Relaxed structures: F-43m InSb(100) on P43212 Y2Ge2O7(001)

2 cells of InSb(100) on 1 of Y2Ge2O7(001), with [001] along [100]; the film is strained by +4.2% and +4.2% in the plane and −4.9% along its normal. The learned potential PET-MAD placed the film on the substrate, for up to three pairs of terminations. DFT then relaxed up to 6 Å on each side of the interface, with the rest of the substrate held and the rest of the film rigid, and the same atoms of each slab alone.

The interface (12 Ge, 14 In, 42 O, 14 Sb and 12 Y atoms), relaxed in r2SCAN+rVV10:
94
Lattice="6.7994 0 0 0 6.7994 0 0 0 56" pbc="T T F"
O 4.925 4.329 7.098
O 3.517 1.601 7.538
Y 4.157 6.213 7.802
Ge 3.965 3.221 8.071
O 2.838 4.617 8.588
O 4.879 2.674 9.548
O 4.721 6.166 9.88
O 0.413 4.547 10.564
O 0.568 0.327 10.654
Y 2.503 5.666 10.768
Ge 6.141 5.892 10.874
Ge 4.099 2.351 11.099
Y 0.832 2.493 11.143
O 2.88 3.585 11.254
O 2.958 1.055 11.543
O 5.568 2.26 12.029
O 5.393 5.604 12.461
O 2.385 5.554 13.052
O 1.097 2.971 13.378
Y 2.398 0.845 13.916
O 3.614 2.873 14.03
Ge 2.36 4.078 13.977
O 0.214 0.526 14.061
Ge 5.76 6.121 14.114
Y 5.798 2.554 14.174
O 4.497 0.428 14.712
O 5.827 4.652 15.042
O 2.056 4.743 15.593
O 2.148 0.973 16.144
O 6.371 2.303 16.473
Y 4.245 1.001 17.011
Ge 0.678 1.04 17.072
O 6.273 6.585 17.125
O 3.926 3.186 17.155
Ge 2.722 4.439 17.208
Y 5.954 4.401 17.269
O 3.828 5.702 17.807
O 1.252 4.372 18.136
O 1.344 1.344 18.687
O 4.372 1.252 19.238
O 5.702 3.828 19.568
Y 4.401 5.954 20.106
Ge 4.439 2.722 20.167
O 3.186 3.926 20.219
Ge 1.04 0.678 20.303
O 6.585 6.273 20.25
Y 1.001 4.245 20.364
O 2.283 6.353 20.925
O 0.991 2.129 21.258
O 4.851 2.161 21.788
O 4.63 5.86 22.276
O 0.378 4.475 22.693
Y 2.54 5.87 23.172
Ge 4.045 2.412 23.342
O 2.866 3.698 23.308
Ge 6.056 5.732 23.262
O 0.467 0.174 23.415
Y 0.858 2.359 23.508
O 2.905 1.144 23.725
O 5.436 2.481 24.416
O 5.191 5.492 24.783
Ge 5.367 6.123 26.438
Sb 1.891 3.399 26.543
Y 5.306 2.434 26.605
O 4.042 0.476 26.664
O 6.667 0.502 26.669
O 5.444 4.652 27.363
In 2.015 0.81 27.481
In 0.308 4.187 28.787
Sb 5.152 2.459 29.86
Sb 1.87 6.199 29.925
In 3.757 4.419 31.379
In 0.204 1.116 31.488
Sb 1.941 2.79 32.994
Sb 5.341 6.19 32.994
In 3.641 1.09 34.546
In 0.241 4.49 34.546
Sb 5.341 2.79 36.099
Sb 1.941 6.19 36.099
In 0.241 1.09 37.651
In 3.641 4.49 37.651
Sb 1.941 2.79 39.204
Sb 5.341 6.19 39.204
In 3.641 1.09 40.757
In 0.241 4.49 40.757
Sb 5.341 2.79 42.309
Sb 1.941 6.19 42.309
In 0.255 1.07 43.842
In 3.624 4.507 43.846
Sb 1.945 2.779 45.421
Sb 5.349 6.184 45.426
In 4.091 1.525 46.832
In 6.613 4.041 46.829
Sb 5.297 2.839 48.915

The strained slab of F-43m InSb(100) alone (14 In and 14 Sb atoms), relaxed in r2SCAN+rVV10:
28
Lattice="6.7994 0 0 0 6.7994 0 0 0 35.84" pbc="T T F"
Sb 1.421 2.271 6.821
In 3.3 1.631 8.667
In 0.783 4.147 8.672
Sb 5.38 2.895 10.12
Sb 2.048 6.229 10.12
In 0.218 1.066 11.662
In 3.639 4.487 11.728
Sb 1.934 2.78 13.257
Sb 5.334 6.18 13.257
In 3.634 1.08 14.809
In 0.234 4.48 14.809
Sb 5.334 2.78 16.362
Sb 1.934 6.18 16.362
In 0.234 1.08 17.915
In 3.634 4.48 17.915
Sb 1.934 2.78 19.467
Sb 5.334 6.18 19.467
In 3.634 1.08 21.02
In 0.234 4.48 21.02
Sb 5.334 2.78 22.573
Sb 1.934 6.18 22.573
In 0.248 1.06 24.105
In 3.617 4.497 24.109
Sb 1.938 2.77 25.684
Sb 5.342 6.174 25.689
In 4.084 1.516 27.095
In 6.606 4.031 27.092
Sb 5.29 2.829 29.178

The interface (12 Ge, 14 In, 42 O, 14 Sb and 12 Y atoms), relaxed in r2SCAN+rVV10:
94
Lattice="6.7994 0 0 0 6.7994 0 0 0 53.76" pbc="T T F"
O 4.925 4.329 6.546
O 3.517 1.601 6.985
Y 4.157 6.213 7.25
Ge 3.965 3.221 7.518
O 2.838 4.617 8.035
O 4.879 2.674 8.995
O 4.721 6.166 9.327
O 0.413 4.547 10.012
O 0.568 0.327 10.102
Y 2.503 5.666 10.215
Ge 6.141 5.892 10.322
Ge 4.099 2.351 10.546
Y 0.832 2.493 10.591
O 2.88 3.585 10.702
O 2.958 1.055 10.99
O 5.568 2.26 11.476
O 5.393 5.604 11.908
O 2.385 5.554 12.499
O 1.097 2.971 12.825
Y 2.398 0.845 13.364
Ge 2.36 4.078 13.424
O 0.214 0.526 13.508
O 3.614 2.873 13.477
Y 5.798 2.554 13.622
Ge 5.76 6.121 13.561
O 4.497 0.428 14.16
O 5.827 4.652 14.489
O 2.056 4.743 15.04
O 2.148 0.973 15.591
O 6.371 2.303 15.92
Ge 0.678 1.04 16.519
Y 4.245 1.001 16.458
O 3.926 3.186 16.603
O 6.273 6.585 16.572
Ge 2.722 4.439 16.655
Y 5.954 4.401 16.716
O 3.828 5.702 17.254
O 1.252 4.372 17.584
O 1.344 1.344 18.135
O 4.372 1.252 18.686
O 5.702 3.828 19.015
Ge 4.439 2.722 19.614
Y 4.401 5.954 19.553
O 3.186 3.926 19.667
O 6.585 6.273 19.698
Ge 1.04 0.678 19.75
Y 1.001 4.245 19.811
O 2.307 6.359 20.336
O 1.018 2.15 20.679
O 4.81 2.234 21.289
O 4.614 5.635 21.688
O 0.434 4.446 22.154
O 0.515 0.177 22.475
Ge 6.094 5.735 22.587
Y 2.563 5.892 22.586
Y 0.898 2.283 22.933
Ge 4.078 2.509 22.895
O 2.824 3.728 23.079
O 3.001 1.149 23.169
O 5.484 2.8 23.912
O 5.314 6.078 24.144
O 0.592 1.251 25.078
Ge 6.366 6.64 25.483
O 0.253 5.075 25.89
Y 6.248 2.964 25.998
O 5.261 0.804 26.531
In 3.653 6.732 27.645
Sb 1.474 1.512 28.37
Sb 4.979 4.457 28.52
In 6.742 6.362 29.905
In 3.203 2.953 30.147
Sb 4.992 1.216 31.559
Sb 1.522 4.691 31.616
In 6.654 2.957 33.135
In 3.254 6.356 33.135
Sb 1.554 1.257 34.688
Sb 4.954 4.657 34.688
In 3.254 2.957 36.24
In 6.654 6.356 36.24
Sb 4.954 1.257 37.793
Sb 1.554 4.657 37.793
In 6.654 2.957 39.346
In 3.254 6.356 39.346
Sb 1.554 1.257 40.898
Sb 4.954 4.657 40.898
In 3.254 2.957 42.451
In 6.654 6.356 42.451
Sb 4.966 1.25 43.991
Sb 1.547 4.668 43.991
In 6.652 2.963 45.568
In 3.257 6.358 45.568
In 6.665 6.369 47.094
Sb 1.771 1.478 47.192
Sb 4.753 4.462 47.202

The strained slab of F-43m InSb(100) alone (14 In and 14 Sb atoms), relaxed in r2SCAN+rVV10:
28
Lattice="6.7994 0 0 0 6.7994 0 0 0 32" pbc="T T F"
In 3.253 6.358 6.495
Sb 1.35 1.462 6.556
Sb 5.157 4.455 6.555
In 3.254 2.959 8.222
In 6.652 6.359 8.221
Sb 4.956 1.261 9.802
Sb 1.554 4.66 9.802
In 6.657 2.96 11.34
In 3.257 6.36 11.34
Sb 1.558 1.26 12.893
Sb 4.957 4.66 12.893
In 3.257 2.96 14.445
In 6.657 6.36 14.445
Sb 4.957 1.26 15.998
Sb 1.558 4.66 15.998
In 6.657 2.96 17.551
In 3.257 6.36 17.551
Sb 1.558 1.26 19.103
Sb 4.957 4.66 19.103
In 3.257 2.96 20.656
In 6.657 6.36 20.656
Sb 4.969 1.254 22.196
Sb 1.55 4.671 22.196
In 6.655 2.966 23.773
In 3.261 6.361 23.773
In 6.668 6.372 25.299
Sb 1.774 1.481 25.398
Sb 4.756 4.465 25.407
